Relaxed structures: Ni(001) on ZrSiO4(101) (zircon structure)

The metal film is strained to fit the substrate, and the learned potential PET-MAD placed it. DFT then relaxed the substrate's upper half and the film's two nearest planes, with the rest of the film rigid.

The substrate's slab alone (48 O, 12 Si and 12 Zr atoms), relaxed in r2SCAN+rVV10:
72
Lattice="5.5476 0 0 0.7091 15.924 0 0 0 25.5635" pbc="T T F"
O 4.968 -0.001 5.5
O 1.8 3.21 5.5
O 3.356 5.307 5.5
O 5.735 8.518 5.5
O 1.743 10.615 5.5
O 4.122 13.826 5.5
Zr 0.808 1.458 5.588
Zr 4.743 6.766 5.588
Zr 3.13 12.074 5.588
O 4.733 2.661 5.89
O 3.12 7.969 5.89
O 1.507 13.277 5.89
Si 2.102 4.612 6.243
Si 0.489 9.92 6.243
Si 4.424 15.228 6.243
O 2.374 0.297 6.271
O 0.762 5.605 6.271
O 4.696 10.913 6.271
Si 4.793 2.615 7.475
Si 3.18 7.924 7.475
Si 1.567 13.232 7.475
O 0.576 1.629 7.636
O 4.511 6.937 7.636
O 2.898 12.245 7.636
O 2.226 4.519 7.909
O 0.613 9.827 7.909
O 4.548 15.135 7.909
O 3.516 2.037 8.271
O 4.976 4.005 8.271
O 1.903 7.345 8.271
O 3.363 9.313 8.271
O 5.838 12.653 8.271
O 1.75 14.621 8.271
Zr 2.096 0.502 8.592
Zr 0.483 5.811 8.592
Zr 4.418 11.118 8.592
Zr 3.175 3.815 9.66
Zr 1.562 9.123 9.66
Zr 5.497 14.431 9.66
O 0.327 0.288 9.989
O 1.787 2.258 9.989
O 4.261 5.596 9.989
O 5.722 7.566 9.989
O 2.648 10.904 9.989
O 4.109 12.874 9.989
O 1.461 5.085 10.377
O 5.396 10.393 10.377
O 3.783 15.702 10.377
O 4.717 2.672 10.63
O 3.104 7.98 10.63
O 1.491 13.288 10.63
Si 0.501 1.685 10.777
Si 4.436 6.993 10.777
Si 2.823 12.301 10.777
O 2.923 4.001 12.004
O 1.31 9.309 12.004
O 5.245 14.617 12.004
Si 1.589 4.991 12.053
Si 5.523 10.299 12.053
Si 3.91 15.607 12.053
O 0.568 1.635 12.363
O 4.503 6.943 12.363
O 2.89 12.251 12.363
Zr 4.494 2.837 12.671
Zr 2.881 8.145 12.671
Zr 1.268 13.453 12.671
O 3.501 1.086 12.787
O 0.333 4.296 12.787
O 1.888 6.394 12.787
O 4.267 9.604 12.787
O 5.823 11.702 12.787
O 2.655 14.912 12.787

The strained film alone (60 Ni atoms), relaxed in r2SCAN+rVV10:
60
Lattice="5.5476 0 0 0.7091 15.924 0 0 0 25.5635" pbc="T T F"
Ni 2.152 0.274 15.051
Ni 4.418 1.335 15.051
Ni 1.137 2.397 15.051
Ni 3.403 3.458 15.051
Ni 5.669 4.52 15.051
Ni 2.388 5.582 15.051
Ni 4.654 6.643 15.051
Ni 1.373 7.705 15.051
Ni 3.639 8.766 15.051
Ni 5.906 9.828 15.051
Ni 2.624 10.889 15.051
Ni 4.891 11.951 15.051
Ni 1.609 13.013 15.051
Ni 3.876 14.074 15.051
Ni 6.142 15.136 15.051
Ni 0.511 0.804 16.744
Ni 2.777 1.866 16.744
Ni 5.044 2.927 16.744
Ni 1.762 3.989 16.744
Ni 4.029 5.051 16.744
Ni 0.747 6.112 16.744
Ni 3.014 7.174 16.744
Ni 5.28 8.235 16.744
Ni 1.999 9.297 16.744
Ni 4.265 10.359 16.744
Ni 0.984 11.42 16.744
Ni 3.25 12.482 16.744
Ni 5.516 13.543 16.744
Ni 2.235 14.605 16.744
Ni 4.501 15.667 16.744
Ni 2.151 0.273 18.526
Ni 4.417 1.334 18.526
Ni 1.136 2.396 18.526
Ni 3.402 3.458 18.526
Ni 5.669 4.519 18.526
Ni 2.387 5.581 18.526
Ni 4.654 6.642 18.526
Ni 1.372 7.704 18.526
Ni 3.639 8.766 18.526
Ni 5.905 9.827 18.526
Ni 2.624 10.889 18.526
Ni 4.89 11.95 18.526
Ni 1.609 13.012 18.526
Ni 3.875 14.074 18.526
Ni 6.141 15.135 18.526
Ni 0.51 0.804 20.259
Ni 2.777 1.865 20.259
Ni 5.043 2.927 20.259
Ni 1.762 3.988 20.259
Ni 4.028 5.05 20.259
Ni 0.747 6.112 20.259
Ni 3.013 7.173 20.259
Ni 5.279 8.235 20.259
Ni 1.998 9.296 20.259
Ni 4.264 10.358 20.259
Ni 0.983 11.419 20.259
Ni 3.249 12.481 20.259
Ni 5.516 13.543 20.259
Ni 2.234 14.604 20.259
Ni 4.501 15.666 20.259
